Relaxed crystal structures

YCuMgS3 (Cmcm), relaxed in r2SCAN:
{"group": "Cmcm", "cell": {"a": 3.73, "b": 12.261, "c": 9.496}, "sites": [["Y", "4c", 0, 0.2443, 0.25], ["Cu", "4c", 0, 0.5205, 0.25], ["Mg", "4a", 0, 0, 0], ["S", "4c", 0, 0.9106, 0.25], ["S", "8f", 0, 0.3567, 0.5668]]}

BaCuInS3 (Cmcm), relaxed in r2SCAN:
{"group": "Cmcm", "cell": {"a": 3.962, "b": 13.197, "c": 10.195}, "sites": [["Ba", "4c", 0, 0.2548, 0.25], ["Cu", "4c", 0, 0.5375, 0.25], ["In", "4a", 0, 0, 0], ["S", "4c", 0, 0.9388, 0.25], ["S", "8f", 0, 0.3711, 0.5538]]}

BaCuScSe3 (Cmcm), relaxed in r2SCAN:
{"group": "Cmcm", "cell": {"a": 4.061, "b": 13.927, "c": 10.249}, "sites": [["Ba", "4c", 0, 0.2525, 0.25], ["Cu", "4c", 0, 0.533, 0.25], ["Sc", "4a", 0, 0, 0], ["Se", "4c", 0, 0.9345, 0.25], ["Se", "8f", 0, 0.3709, 0.5532]]}

BaCuScSeS2 (Cmcm), relaxed in r2SCAN:
{"group": "Cmcm", "cell": {"a": 3.945, "b": 13.69, "c": 10.055}, "sites": [["Ba", "4c", 0, 0.2446, 0.25], ["Cu", "4c", 0, 0.5342, 0.25], ["Sc", "4a", 0, 0, 0], ["Se", "4c", 0, 0.9291, 0.25], ["S", "8f", 0, 0.3769, 0.5572]]}
